Relaxed structures from a DFT study of these cases:
- an O vacancy with 2 N in place of 2 O beside it near the interface of amorphous SiO2 on amorphous InGaZnO4 (model 2)
- an O vacancy near the interface of amorphous SiO2 on amorphous InGaZnO4 (model 2)

They can include metastable forms and reference structures, such as a clean host or a free molecule. Learned potentials proposed many of the starting structures, and made any amorphous part.

A periodic cell (Ga20In20N2O147Si35Zn20, charge +4), relaxed in r2SCAN:
244
Lattice="11 0 0 0 11 0 0 0 26.7144" pbc="T T T"
In 8.328 5.741 0
O 6.97 1.475 0.149
In 0.013 9.107 0.093
Zn 9.004 1.234 0.198
O 3.535 9.078 0.213
O 7.222 3.957 0.522
Zn 10.722 3.575 0.582
O 6.706 6.904 0.766
Zn 5.869 0.16 0.887
O 6.822 9.499 0.91
Ga 2.566 10.584 1.111
O 9.748 10.656 1.082
Zn 2.635 7.631 1.273
O 9.775 7.986 1.411
Zn 2.33 2.607 1.673
O 3.913 6.287 1.693
O 4.242 0.114 1.801
O 9.539 2.471 1.793
O 1.465 9.256 1.855
O 1.007 4.127 2.011
O 9.076 5.411 2.049
O 1.636 0.902 2.222
Zn 10.696 6.612 2.333
In 8.432 9.283 2.341
Zn 10.538 0.806 2.481
In 7.858 3.476 2.562
In 5.694 6.687 2.585
O 1.484 6.917 2.923
O 3.464 3.332 2.989
In 2.802 5.277 3.186
O 6.583 2.061 3.404
O 7.441 7.675 3.474
Ga 4.575 10.315 3.459
O 6.733 5.101 3.621
O 8.977 10.91 3.566
Ga 1.638 8.663 3.682
In 0.027 3.667 3.777
Ga 8.473 6.022 3.804
O 3.55 8.813 3.755
O 6.381 10.22 3.79
Zn 4.78 2.426 4.022
O 0.112 1.664 4.209
Zn 1.919 0.931 4.345
O 9.108 4.09 4.379
O 4.415 6.284 4.407
O 10.067 6.74 4.398
O 3.863 0.649 4.532
Ga 7.305 0.733 4.476
O 0.88 10.082 4.655
O 1.515 4.704 5.048
Zn 6.86 8.675 5.148
Zn 10.057 0.059 5.208
Ga 5.707 5.17 5.311
Ga 3.727 7.73 5.482
O 1.8 7.837 5.548
O 4.538 3.675 5.6
O 8.637 1.332 5.694
O 8.344 9.6 6.026
Ga 2.738 3.709 6.134
In 0.229 6.371 6.098
O 6.623 6.756 6.114
O 5.05 9.008 6.062
O 6.184 1.025 6.209
O 2.27 1.902 6.2
In 8.984 3.291 6.395
O 7.002 4.243 6.393
In 4.348 0.05 6.544
Ga 1.109 9.524 6.491
O 10.983 0.033 6.945
O 3.968 6.645 7.035
O 9.486 5.34 7.108
Zn 7.805 0.455 7.338
Zn 6.071 2.751 7.264
Ga 7.687 5.817 7.314
O 2.678 9.999 7.29
Ga 0.887 1.558 7.425
O 10.818 3.042 7.405
O 10.837 8.363 7.388
Ga 9.03 8.857 7.523
Zn 5.547 7.692 7.566
O 2.766 4.221 7.894
O 7.939 2.329 8.145
O 0.963 6.076 8.12
Ga 2.891 6.084 8.41
O 8.151 7.457 8.352
O 4.685 0.349 8.612
Zn 10.858 4.554 8.615
O 8.367 10.166 8.73
Zn 3.278 2.788 9.035
O 5.263 3.079 8.985
O 1.736 1.577 9.075
O 7.115 5.274 9.054
Ga 0.591 7.853 9.157
In 3.584 9.577 9.182
O 2.449 7.776 9.296
O 5.374 8.421 9.285
Ga 8.536 2.681 9.845
Ga 8.656 6.175 9.813
Ga 5.604 4.654 9.935
O 4.054 5.729 9.943
O 0.467 9.604 9.989
Zn 9.836 10.63 9.999
O 9.972 1.554 10.088
O 9.432 4.381 10.161
O 10.269 7.097 10.182
In 7.141 8.984 10.169
In 5.168 1.184 10.472
Ga 0.693 2.005 10.534
O 1.076 3.788 10.949
O 3.731 2.651 10.952
O 7.273 2.055 11.098
O 3.52 10.556 11.061
O 7.84 7.155 11.162
O 6.062 10.448 11.347
Ga 3.867 6.835 11.444
O 8.759 9.762 11.469
O 5.953 4.736 11.75
In 1.573 10.09 11.674
Ga 2.718 3.827 11.871
Zn 10.543 4.589 11.925
O 0.895 1.061 12.083
O 2.704 8.154 12.082
In 9.674 7.974 12.191
In 7.555 0.284 12.481
O 3.049 5.549 12.547
O 5.234 7.571 12.511
Zn 6.808 3.279 12.684
O 10.781 6.277 12.718
In 6.884 6.316 12.816
In 4.366 9.546 12.817
Zn 1.461 7.012 13.141
O 0.337 8.979 13.217
O 6.059 1.732 13.503
O 2.511 3.288 13.599
O 10.29 3.441 13.628
O 7.986 4.63 13.592
O 2.45 10.349 13.736
O 8.282 7.522 13.835
O 8.872 0.686 13.898
In 0.844 2.021 13.937
O 5.764 10.345 14.166
Si 1.099 9.81 14.423
Si 9.141 4.06 14.632
In 3.213 4.947 14.628
O 0.134 0.06 14.846
Si 5.621 0.857 14.814
O 1.939 6.529 15.111
Si 9.508 10.939 15.148
O 4.109 1.144 15.3
O 9.11 9.402 15.329
Si 8.163 8.104 15.354
O 3.821 8.321 15.37
O 8.334 2.983 15.517
O 9.831 5.067 15.717
Si 5.137 7.478 15.721
N 6.517 8.314 15.707
O 1.62 2.197 15.794
O 1.282 8.949 15.765
N 4.858 5.86 15.901
Si 2.372 7.805 16.032
O 6.615 1.087 16.065
Si 3.144 2.066 16.207
O 3.885 3.58 16.185
O 9.208 0.716 16.517
Si 7.998 1.786 16.549
O 8.634 7.153 16.558
Si 4.727 4.658 17.144
Si 9.405 5.832 17.099
O 2.671 7.649 17.586
O 3.159 1.637 17.745
O 6.076 4.047 17.704
O 8.452 4.937 18.024
O 7.925 2.322 18.057
O 10.592 6.327 18.076
O 3.787 5.023 18.386
O 0.711 0.687 18.452
Si 7.455 3.785 18.534
Si 1.975 1.671 18.84
O 1.394 3.143 19.166
Si 2.613 7.995 19.186
O 9.793 9.744 19.312
O 3.013 9.52 19.503
Si 10.812 10.989 19.613
Si 10.885 6.603 19.669
O 1.154 7.595 19.71
O 3.688 7.084 19.941
Si 3.874 5.491 19.954
O 2.77 1.102 20.135
O 7.344 3.784 20.132
O 9.918 1.109 20.391
O 0.186 5.173 20.385
Si 1.303 4 20.545
O 9.717 7.413 20.474
O 5.32 5.273 20.564
Si 2.509 10.588 20.627
Si 9.263 8.96 20.673
O 0.91 10.414 20.679
O 2.74 4.712 20.789
O 7.68 9.023 21.07
Si 6.483 4.477 21.318
Si 9.396 0.599 21.844
O 1.017 2.958 21.761
O 9.802 9.969 21.906
O 7.777 0.544 21.983
O 3.132 10.425 22.081
O 7.364 5.522 22.159
O 5.8 3.359 22.258
Si 7.217 10.027 22.291
O 5.625 9.927 22.383
O 10.081 1.556 22.949
Si 0.497 2.331 23.148
Si 4.368 10.659 23.069
O 4.792 1.185 23.356
O 9.611 4.999 23.378
Si 8.256 5.898 23.442
O 8.848 7.421 23.392
Si 5.244 2.704 23.597
O 7.793 9.72 23.796
O 1.408 1.282 24.032
O 3.905 3.446 24.201
O 0.496 3.534 24.227
O 0.904 6.085 24.31
Si 8.857 8.672 24.418
Si 10.771 4.937 24.476
O 3.923 10.015 24.486
O 6.405 2.848 24.744
O 7.494 5.633 24.829
O 3.182 7.426 24.851
O 10.265 9.253 24.907
Si 2.02 6.444 25.422
Si 4.005 8.707 25.411
O 5.58 8.335 25.497
Si 1.195 1.327 25.645
Si 3.433 3.6 25.729
O 8.182 8.105 25.829
O 10.195 4.947 26.027
O 2.712 5.029 25.96
O 10.769 1.875 26.202
O 2.349 2.429 26.29
O 1.52 10.876 26.304
Si 6.325 2.926 26.356
O 1.268 7.222 26.639
Si 6.75 8.248 26.569
O 4.73 3.227 26.688

A periodic cell (Ga20In20N2O147Si35Zn20), relaxed in r2SCAN:
244
Lattice="11 0 0 0 11 0 0 0 26.7144" pbc="T T T"
O 6.979 1.448 0.127
In 8.372 5.761 0.054
In 10.995 9.082 0.099
Zn 9.028 1.201 0.226
O 3.539 9.075 0.2
O 7.258 3.939 0.503
Zn 10.733 3.553 0.612
O 6.701 6.889 0.757
O 6.809 9.484 0.909
Zn 5.899 0.171 0.97
O 9.74 10.599 1.001
Ga 2.55 10.563 1.119
Zn 2.644 7.59 1.26
O 9.757 7.887 1.351
Zn 2.362 2.596 1.722
O 3.946 6.275 1.694
O 4.235 0.1 1.796
O 9.541 2.448 1.78
O 1.455 9.22 1.835
O 1.017 4.116 2.016
O 9.068 5.367 2.07
O 1.624 0.899 2.154
In 8.494 9.281 2.295
Zn 10.704 6.596 2.366
Zn 10.559 0.772 2.456
In 7.89 3.47 2.578
In 5.702 6.708 2.603
O 3.553 3.374 2.943
O 1.486 6.876 2.97
In 2.838 5.28 3.203
O 6.599 2.038 3.354
O 7.458 7.684 3.453
Ga 4.562 10.321 3.469
O 6.738 5.1 3.622
O 8.942 10.873 3.558
Ga 1.65 8.635 3.663
O 3.555 8.806 3.741
In 0.054 3.653 3.796
Ga 8.471 6.022 3.817
O 6.36 10.232 3.763
Zn 4.815 2.44 4.024
Zn 1.918 0.879 4.259
O 0.168 1.685 4.257
Ga 7.352 0.717 4.44
O 9.135 4.104 4.394
O 4.424 6.306 4.422
O 10.05 6.769 4.413
O 3.845 0.679 4.491
O 0.916 10.064 4.623
O 1.543 4.68 5.075
Zn 6.859 8.722 5.114
Zn 10.096 0.16 5.176
Ga 5.718 5.179 5.312
Ga 3.744 7.761 5.499
O 4.553 3.697 5.59
O 1.816 7.838 5.567
O 8.627 1.381 5.664
O 5.046 9.057 6.043
In 0.259 6.366 6.067
O 6.652 6.763 6.062
O 8.256 9.648 6.104
O 6.154 1.052 6.19
Ga 2.773 3.701 6.179
O 2.4 1.88 6.321
In 9.016 3.271 6.416
O 7.024 4.246 6.387
In 4.286 0.159 6.529
Ga 1.105 9.548 6.467
O 0.012 0.044 6.955
O 9.514 5.335 7.1
O 4.026 6.697 7.056
Zn 7.799 0.434 7.29
Zn 6.107 2.748 7.273
Ga 7.71 5.825 7.272
O 2.681 10.001 7.279
Ga 0.934 1.546 7.442
O 10.877 3.05 7.424
O 10.824 8.395 7.388
Zn 5.63 7.761 7.526
Ga 9.009 8.878 7.552
O 2.833 4.264 7.918
O 1.009 6.096 8.068
O 7.988 2.3 8.152
O 8.105 7.455 8.299
Ga 2.927 6.123 8.402
O 4.677 0.405 8.595
Zn 10.87 4.599 8.602
O 8.369 10.164 8.788
O 5.309 3.105 9.005
O 7.122 5.267 9.014
O 1.754 1.522 9.117
Zn 3.261 2.805 9.061
Ga 0.591 7.824 9.103
In 3.629 9.614 9.149
O 5.409 8.48 9.247
O 2.439 7.835 9.284
Ga 8.563 2.685 9.837
Ga 8.611 6.16 9.78
Ga 5.619 4.69 9.944
O 4.071 5.776 9.942
O 10.264 6.976 10.013
O 9.991 1.555 10.133
Zn 9.784 10.65 10.084
O 9.444 4.368 10.151
In 7.118 9.004 10.254
O 0.285 9.41 10.27
In 5.241 1.309 10.389
Ga 0.72 2 10.548
O 1.13 3.776 10.942
O 3.788 2.715 10.998
O 3.507 10.59 11.022
O 7.298 2.138 11.12
O 7.929 7.196 11.147
O 6.067 10.585 11.305
Ga 3.99 6.87 11.453
O 8.714 9.798 11.561
O 6.037 4.93 11.733
In 1.628 10.074 11.711
Ga 2.753 3.871 11.897
Zn 10.59 4.64 11.857
In 9.902 8 11.969
O 0.89 1.037 12.096
O 2.834 8.184 12.131
O 5.415 7.774 12.234
In 7.53 0.367 12.529
O 0.036 6.312 12.512
Zn 6.81 3.436 12.639
O 3.24 5.556 12.6
In 4.471 9.65 12.734
In 7.005 6.525 12.919
Zn 1.58 7.074 13.175
O 0.461 8.939 13.306
O 6.088 1.947 13.558
O 2.397 3.346 13.617
O 10.307 3.523 13.618
O 8.011 4.73 13.593
O 8.831 7.442 13.721
O 8.967 0.833 13.839
O 2.509 10.419 13.76
In 0.766 2.02 13.91
O 5.811 10.508 14.091
Si 1.191 9.83 14.469
Si 9.147 4.13 14.604
In 3.166 4.928 14.665
Si 5.639 0.978 14.778
O 0.101 10.977 14.873
N 6.674 7.617 14.975
O 2.011 6.608 15.148
Si 8.311 8.005 15.136
Si 9.466 10.974 15.088
O 8.771 9.547 15.219
O 4.119 1.196 15.287
O 8.338 3.039 15.473
O 4.037 8.265 15.52
Si 5.27 7.232 15.615
O 9.815 5.098 15.743
O 1.54 2.041 15.776
O 1.507 9.049 15.845
N 4.76 5.715 15.98
O 6.611 1.172 16.076
Si 2.529 7.835 16.085
Si 3.058 1.983 16.198
O 3.667 3.533 16.301
O 9.206 0.763 16.473
Si 8.018 1.855 16.509
O 8.86 7.355 16.52
Si 9.34 5.919 17.068
Si 4.593 4.561 17.211
O 3.096 1.484 17.723
O 2.704 7.601 17.655
O 5.911 3.879 17.792
O 8.156 5.137 17.854
O 8.012 2.45 18.009
O 10.491 6.184 18.173
O 0.665 0.627 18.489
Si 7.386 3.859 18.474
O 3.715 4.988 18.486
Si 1.947 1.595 18.84
O 1.405 3.088 19.17
Si 2.583 7.935 19.237
O 9.783 9.668 19.362
O 3.001 9.456 19.561
Si 10.852 6.529 19.72
O 1.097 7.553 19.703
Si 10.791 10.922 19.658
Si 3.837 5.434 20.045
O 2.755 1.049 20.138
O 7.38 3.884 20.086
O 3.596 7.02 20.075
O 9.892 1.046 20.419
O 0.21 5.115 20.443
O 9.702 7.346 20.545
Si 1.3 3.914 20.572
O 5.299 5.258 20.629
Si 9.249 8.897 20.731
O 0.9 10.364 20.719
Si 2.492 10.546 20.658
O 2.741 4.598 20.881
O 7.657 8.968 21.083
Si 6.511 4.475 21.325
O 0.973 2.84 21.738
Si 9.369 0.543 21.875
O 9.774 9.921 21.944
O 7.747 0.498 21.971
O 3.126 10.412 22.106
O 5.867 3.297 22.223
O 7.363 5.505 22.202
Si 7.202 9.979 22.307
O 5.608 9.878 22.368
O 10.04 1.512 22.976
Si 4.378 10.637 23.079
Si 0.468 2.277 23.164
O 4.833 1.16 23.321
O 9.63 5.01 23.372
O 8.82 7.419 23.384
Si 8.261 5.888 23.493
Si 5.296 2.676 23.584
O 7.783 9.709 23.804
O 1.397 1.244 24.023
O 3.955 3.424 24.164
O 0.499 3.521 24.18
O 0.938 6.053 24.282
Si 8.862 8.659 24.429
Si 10.786 4.923 24.476
O 3.945 10.012 24.492
O 6.453 2.819 24.722
O 3.192 7.431 24.814
O 7.536 5.612 24.879
O 10.288 9.198 24.877
Si 2.048 6.43 25.4
Si 4.011 8.7 25.424
O 5.583 8.31 25.481
Si 1.217 1.307 25.653
Si 3.468 3.575 25.7
O 8.172 8.117 25.827
O 2.765 5.016 25.902
O 10.227 4.925 26.021
O 10.795 1.877 26.179
O 2.384 2.415 26.237
Si 6.368 2.909 26.345
O 1.547 10.85 26.27
O 4.769 3.214 26.643
O 1.29 7.186 26.611
Si 6.742 8.238 26.574

A periodic cell (Ga20In20N2O147Si35Zn20, charge +3, net moment 1 μB), relaxed in r2SCAN:
244
Lattice="11 0 0 0 11 0 0 0 26.7144" pbc="T T T"
In 8.337 5.739 0.026
In 0.023 9.055 0.098
Zn 9.01 1.213 0.21
O 6.967 1.455 0.158
O 3.529 9.079 0.167
O 7.224 3.941 0.543
Zn 10.726 3.547 0.587
O 6.69 6.892 0.762
Zn 5.853 0.146 0.894
O 6.794 9.479 0.912
Ga 2.551 10.536 1.106
O 9.745 10.621 1.066
Zn 2.671 7.577 1.239
O 9.764 7.924 1.387
Zn 2.335 2.566 1.693
O 3.934 6.235 1.718
O 4.229 0.074 1.813
O 9.552 2.434 1.808
O 1.475 9.197 1.848
O 1.011 4.087 2.011
O 9.066 5.371 2.073
O 1.606 0.864 2.196
In 8.431 9.236 2.309
Zn 10.693 6.579 2.355
Zn 10.543 0.744 2.49
In 7.88 3.45 2.575
In 5.701 6.651 2.601
O 1.47 6.845 2.963
O 3.437 3.285 3.052
In 2.799 5.241 3.19
O 6.602 2.034 3.419
O 7.442 7.641 3.474
Ga 4.586 10.254 3.458
O 8.978 10.853 3.541
O 6.746 5.067 3.646
Ga 1.662 8.589 3.661
In 0.041 3.596 3.769
Ga 8.483 5.994 3.826
O 3.575 8.741 3.756
O 6.395 10.191 3.795
Zn 4.791 2.373 4.011
O 0.115 1.597 4.218
Zn 1.922 0.832 4.308
O 9.138 4.06 4.4
O 3.875 0.591 4.524
Ga 7.326 0.7 4.479
O 4.413 6.214 4.458
O 10.049 6.727 4.455
O 0.927 10.001 4.655
O 1.512 4.624 5.089
Zn 6.887 8.652 5.144
Zn 10.054 10.989 5.21
Ga 5.732 5.124 5.326
Ga 3.733 7.668 5.508
O 4.59 3.589 5.647
O 1.819 7.755 5.575
O 8.646 1.321 5.692
O 5.057 8.964 6.04
O 8.388 9.555 6.031
Ga 2.756 3.607 6.113
In 0.245 6.306 6.122
O 6.648 6.729 6.134
O 6.184 0.936 6.247
O 2.296 1.796 6.226
In 9.016 3.269 6.406
O 7.036 4.224 6.413
Ga 1.119 9.443 6.486
In 4.329 10.992 6.525
O 10.989 10.936 6.957
O 3.99 6.622 7.116
Zn 6.071 2.701 7.194
O 9.523 5.306 7.177
Zn 7.858 0.417 7.317
Ga 7.715 5.795 7.334
O 2.709 9.852 7.306
Ga 0.864 1.481 7.4
O 10.833 2.994 7.441
O 10.885 8.277 7.436
Ga 9.089 8.822 7.53
Zn 5.58 7.692 7.554
O 2.825 4.053 7.894
O 7.917 2.308 8.145
O 1.058 6.048 8.18
Ga 2.945 5.897 8.419
O 8.187 7.442 8.376
O 4.447 0.559 8.615
Zn 10.99 4.472 8.709
O 8.415 10.142 8.724
Zn 3.386 2.424 8.816
O 5.385 3.036 8.996
O 1.696 1.439 9.056
O 7.079 5.317 9.078
Ga 0.666 7.756 9.225
O 5.411 8.594 9.182
In 3.549 9.603 9.206
O 2.585 7.642 9.591
Ga 8.54 2.683 9.829
Ga 8.685 6.17 9.82
O 9.953 1.525 10.036
Ga 5.616 4.617 9.968
O 3.945 5.502 10.029
O 0.567 9.547 9.952
Zn 9.921 10.583 9.951
O 9.399 4.376 10.181
O 10.32 7.035 10.247
In 7.173 8.972 10.172
In 5.223 1.162 10.522
Ga 0.673 2.015 10.453
O 1.018 3.854 10.69
O 3.763 2.66 10.778
O 7.307 2.074 11.102
O 3.558 10.556 11.088
O 7.862 7.154 11.176
Ga 3.622 6.952 11.304
O 8.824 9.755 11.449
O 6.142 10.462 11.355
Ga 2.751 4.007 11.509
In 1.576 10.103 11.689
O 5.934 4.702 11.779
Zn 10.571 4.696 11.876
O 0.794 1.027 11.983
O 5.165 7.614 12.222
In 9.644 7.967 12.259
O 2.638 8.261 12.262
In 7.671 0.331 12.429
O 2.841 5.624 12.46
Zn 6.869 3.308 12.718
In 6.769 6.357 12.772
In 4.375 9.539 12.843
O 10.717 6.299 12.882
O 2.432 3.176 13.126
Zn 1.403 7.073 13.193
O 0.289 9.101 13.267
O 6.146 1.711 13.447
O 10.336 3.509 13.608
O 8.013 4.71 13.566
O 9.035 0.701 13.829
In 0.819 1.988 13.804
O 8.066 7.657 13.845
O 2.442 10.494 13.755
O 5.654 10.364 14.238
In 2.609 4.653 14.52
Si 1.138 9.87 14.451
Si 9.157 4.111 14.599
Si 5.61 0.905 14.766
O 0.231 0.153 14.977
O 2.029 6.504 15.139
Si 9.575 10.977 15.139
O 4.111 1.377 15.196
O 9.226 9.421 15.27
O 8.346 2.982 15.427
Si 8.162 8.213 15.375
O 3.926 8.339 15.409
O 1.751 2.791 15.52
O 9.817 5.071 15.744
O 1.38 8.929 15.729
O 6.584 1.155 16.037
Si 5.275 7.654 15.969
Si 2.479 7.795 16.031
N 6.603 8.642 15.966
Si 3.201 2.337 16.103
O 3.961 3.843 16.064
N 5.273 6.097 16.289
O 9.161 0.723 16.488
Si 7.984 1.831 16.505
O 8.649 7.205 16.512
Si 9.331 5.859 17.095
Si 4.795 4.789 17.196
O 2.997 1.771 17.561
O 2.719 7.646 17.593
O 5.954 3.871 17.809
O 7.988 2.378 18.01
O 8.269 5.017 17.952
O 10.511 6.278 18.114
O 0.653 0.735 18.395
O 3.748 5.02 18.402
Si 7.404 3.787 18.533
Si 1.917 1.722 18.761
O 1.342 3.173 19.162
Si 2.619 7.977 19.193
O 9.804 9.751 19.301
O 3.034 9.502 19.488
Si 10.801 0.016 19.589
Si 10.868 6.597 19.681
O 1.138 7.59 19.66
O 2.82 1.113 19.956
Si 3.863 5.467 19.97
O 3.661 7.062 19.988
O 7.376 3.792 20.139
O 9.902 1.122 20.378
O 0.191 5.187 20.428
O 9.725 7.426 20.491
Si 2.537 10.635 20.547
Si 1.29 3.997 20.566
O 5.317 5.243 20.566
O 0.942 10.479 20.622
Si 9.274 8.976 20.673
O 2.74 4.677 20.812
O 7.688 9.027 21.048
Si 6.492 4.464 21.327
Si 9.392 0.597 21.834
O 1.018 2.922 21.754
O 9.819 9.982 21.89
O 7.773 0.541 21.967
O 3.165 10.549 22.003
O 7.348 5.513 22.187
O 5.817 3.33 22.258
O 5.627 9.911 22.347
Si 7.221 10.02 22.277
O 10.069 1.553 22.943
Si 4.381 10.659 23.036
Si 0.491 2.311 23.152
O 4.851 1.156 23.397
O 9.601 4.986 23.387
O 8.841 7.41 23.401
Si 8.246 5.889 23.474
Si 5.275 2.687 23.612
O 7.796 9.717 23.779
O 1.399 1.26 24.03
O 3.922 3.413 24.203
O 0.496 3.521 24.218
O 0.903 6.059 24.302
Si 8.849 8.666 24.422
O 3.882 9.96 24.403
Si 10.762 4.918 24.48
O 6.429 2.853 24.758
O 3.189 7.387 24.833
O 7.5 5.627 24.863
O 10.259 9.238 24.916
Si 2.027 6.41 25.409
Si 3.993 8.69 25.378
O 5.573 8.334 25.471
Si 1.19 1.297 25.647
Si 3.437 3.563 25.729
O 8.164 8.12 25.831
O 2.718 4.995 25.948
O 10.199 4.924 26.034
O 10.766 1.858 26.193
O 2.355 2.394 26.284
O 1.509 10.843 26.293
Si 6.334 2.913 26.371
O 1.281 7.182 26.629
Si 6.727 8.234 26.56
O 4.733 3.198 26.693

A periodic cell (Ga20In20N2O147Si35Zn20, charge +2, net moment 2 μB), relaxed in r2SCAN:
244
Lattice="11 0 0 0 11 0 0 0 26.7144" pbc="T T T"
In 8.343 5.737 0.041
O 6.962 1.448 0.146
In 0.013 9.049 0.103
Zn 9.005 1.212 0.223
O 3.519 9.078 0.165
O 7.223 3.935 0.54
Zn 10.719 3.543 0.599
O 6.692 6.889 0.759
Zn 5.863 0.149 0.917
O 6.789 9.472 0.922
Ga 2.546 10.54 1.111
O 9.722 10.607 1.058
Zn 2.666 7.574 1.243
O 9.761 7.894 1.371
Zn 2.332 2.576 1.697
O 3.941 6.243 1.713
O 4.232 0.064 1.811
O 9.544 2.425 1.799
O 1.463 9.2 1.844
O 1.001 4.092 2.014
O 9.061 5.357 2.075
O 1.614 0.87 2.18
In 8.442 9.22 2.305
Zn 10.698 6.565 2.359
Zn 10.568 0.747 2.479
In 7.886 3.447 2.582
In 5.706 6.652 2.605
O 3.472 3.314 3.003
O 1.48 6.846 2.953
In 2.816 5.252 3.203
O 6.593 2.03 3.4
O 7.449 7.641 3.473
Ga 4.591 10.261 3.464
O 9.019 10.842 3.525
O 6.749 5.067 3.646
Ga 1.656 8.588 3.659
In 0.057 3.599 3.788
Ga 8.487 5.986 3.831
O 3.568 8.757 3.756
O 6.406 10.2 3.786
Zn 4.787 2.399 4.011
O 0.141 1.61 4.238
Zn 1.93 0.836 4.299
O 9.143 4.058 4.4
O 10.059 6.721 4.443
O 3.883 0.608 4.515
Ga 7.29 0.718 4.502
O 4.428 6.242 4.451
O 0.918 10.005 4.645
O 1.527 4.633 5.085
Zn 6.89 8.659 5.143
Zn 10.059 0.002 5.197
Ga 5.732 5.129 5.33
Ga 3.738 7.695 5.507
O 4.574 3.621 5.619
O 1.817 7.76 5.562
O 8.652 1.316 5.655
O 5.067 8.988 6.036
O 8.408 9.555 6.006
Ga 2.763 3.619 6.134
In 0.247 6.308 6.125
O 6.655 6.733 6.128
O 6.193 0.955 6.243
O 2.342 1.796 6.247
In 9.043 3.263 6.411
O 7.043 4.222 6.404
In 4.316 0.038 6.531
Ga 1.119 9.451 6.477
O 10.992 10.956 6.936
O 3.991 6.646 7.101
O 9.534 5.31 7.154
Zn 7.869 0.442 7.321
Zn 6.118 2.712 7.254
Ga 7.727 5.792 7.321
O 2.709 9.849 7.288
Ga 0.892 1.485 7.402
O 10.892 3.02 7.409
O 10.887 8.294 7.429
Zn 5.592 7.699 7.547
Ga 9.09 8.831 7.518
O 2.808 4.097 7.901
O 8.023 2.308 8.118
O 1.053 6.069 8.18
Ga 2.952 5.934 8.419
O 8.202 7.446 8.358
O 4.476 0.509 8.607
Zn 0.049 4.456 8.721
O 8.417 10.147 8.714
Zn 3.363 2.49 8.864
O 5.396 3.017 9.012
O 1.698 1.414 9.061
O 7.104 5.318 9.064
Ga 0.667 7.769 9.218
O 5.417 8.556 9.198
In 3.572 9.604 9.192
O 2.579 7.659 9.573
Ga 8.572 2.696 9.812
Ga 8.694 6.178 9.804
Ga 5.627 4.598 9.93
Zn 9.917 10.599 9.946
O 3.996 5.554 9.995
O 0.546 9.549 9.96
O 9.971 1.53 10.072
O 9.421 4.391 10.171
O 10.325 7.048 10.249
In 7.168 8.996 10.17
In 5.224 1.24 10.472
Ga 0.706 1.993 10.473
O 1.019 3.845 10.698
O 3.676 2.598 10.848
O 7.345 2.107 11.104
O 3.544 10.534 11.079
O 7.87 7.166 11.162
Ga 3.651 6.937 11.3
O 6.134 10.518 11.325
O 8.816 9.764 11.448
Ga 2.747 3.962 11.561
In 1.579 10.092 11.684
O 5.944 4.713 11.752
Zn 10.575 4.685 11.867
O 0.793 1.012 12.013
O 5.177 7.629 12.234
In 9.654 7.966 12.238
O 2.642 8.239 12.25
In 7.681 0.364 12.397
O 2.876 5.606 12.461
Zn 6.855 3.32 12.697
In 6.774 6.362 12.748
In 4.383 9.561 12.806
O 10.719 6.285 12.88
O 2.322 3.212 13.186
Zn 1.414 7.048 13.152
O 0.284 9.089 13.268
O 6.167 1.72 13.462
O 10.292 3.497 13.614
O 7.978 4.719 13.596
O 9.017 0.683 13.845
In 0.766 1.977 13.834
O 8.08 7.652 13.837
O 2.443 10.468 13.764
O 5.636 10.365 14.237
Si 1.132 9.857 14.449
Si 9.127 4.109 14.606
In 2.548 4.657 14.565
Si 5.609 0.906 14.761
O 0.219 0.136 14.985
Si 9.563 10.961 15.15
O 4.11 1.392 15.19
O 2 6.512 15.154
O 9.223 9.406 15.3
Si 8.156 8.2 15.366
O 3.908 8.338 15.431
O 8.327 2.983 15.452
O 1.719 2.75 15.574
O 1.362 8.935 15.746
O 9.808 5.062 15.75
N 6.591 8.63 15.942
O 6.573 1.138 16.048
Si 5.26 7.647 15.963
Si 2.459 7.799 16.041
Si 3.189 2.324 16.111
O 3.93 3.843 16.083
N 5.256 6.098 16.312
O 9.155 0.717 16.497
Si 7.97 1.818 16.513
O 8.619 7.188 16.514
Si 9.317 5.852 17.096
Si 4.778 4.784 17.205
O 3.029 1.751 17.578
O 2.692 7.635 17.605
O 5.942 3.867 17.814
O 7.967 2.362 18.023
O 8.27 5.002 17.964
O 10.498 6.283 18.112
O 0.667 0.728 18.399
O 3.74 5.012 18.421
Si 7.392 3.777 18.536
Si 1.935 1.714 18.763
O 1.358 3.167 19.16
Si 2.605 7.971 19.2
O 9.811 9.744 19.299
O 3.022 9.497 19.49
Si 10.805 0.013 19.588
Si 10.857 6.59 19.68
O 1.127 7.584 19.677
O 2.823 1.107 19.972
Si 3.857 5.467 19.985
O 3.65 7.062 19.999
O 7.363 3.792 20.144
O 9.9 1.119 20.369
O 0.182 5.175 20.417
O 9.714 7.42 20.49
Si 1.288 3.989 20.565
O 5.31 5.25 20.583
O 0.939 10.479 20.63
Si 2.534 10.628 20.555
Si 9.272 8.973 20.67
O 2.731 4.678 20.827
O 7.684 9.029 21.04
Si 6.487 4.464 21.337
O 1.01 2.911 21.746
Si 9.387 0.597 21.826
O 9.814 9.982 21.883
O 7.767 0.541 21.952
O 3.164 10.53 22.008
O 7.345 5.506 22.2
O 5.809 3.324 22.255
O 5.627 9.908 22.344
Si 7.221 10.02 22.274
O 10.061 1.554 22.935
Si 4.381 10.652 23.04
Si 0.485 2.307 23.151
O 4.847 1.152 23.387
O 9.605 4.996 23.384
O 8.828 7.416 23.397
Si 8.245 5.89 23.488
Si 5.27 2.682 23.613
O 7.803 9.727 23.771
O 1.39 1.254 24.024
O 3.917 3.409 24.196
O 0.494 3.522 24.206
O 0.909 6.056 24.297
Si 8.849 8.669 24.423
O 3.885 9.958 24.405
Si 10.764 4.919 24.482
O 6.427 2.848 24.753
O 3.191 7.386 24.826
O 7.51 5.626 24.877
O 10.264 9.229 24.91
Si 2.03 6.41 25.407
Si 3.991 8.688 25.384
O 5.57 8.333 25.474
Si 1.185 1.293 25.646
Si 3.434 3.559 25.726
O 8.158 8.137 25.828
O 2.722 4.994 25.94
O 10.204 4.919 26.033
O 10.76 1.856 26.183
O 2.349 2.394 26.27
O 1.507 10.84 26.287
Si 6.334 2.91 26.369
O 1.282 7.181 26.623
Si 6.725 8.234 26.565
O 4.732 3.193 26.682
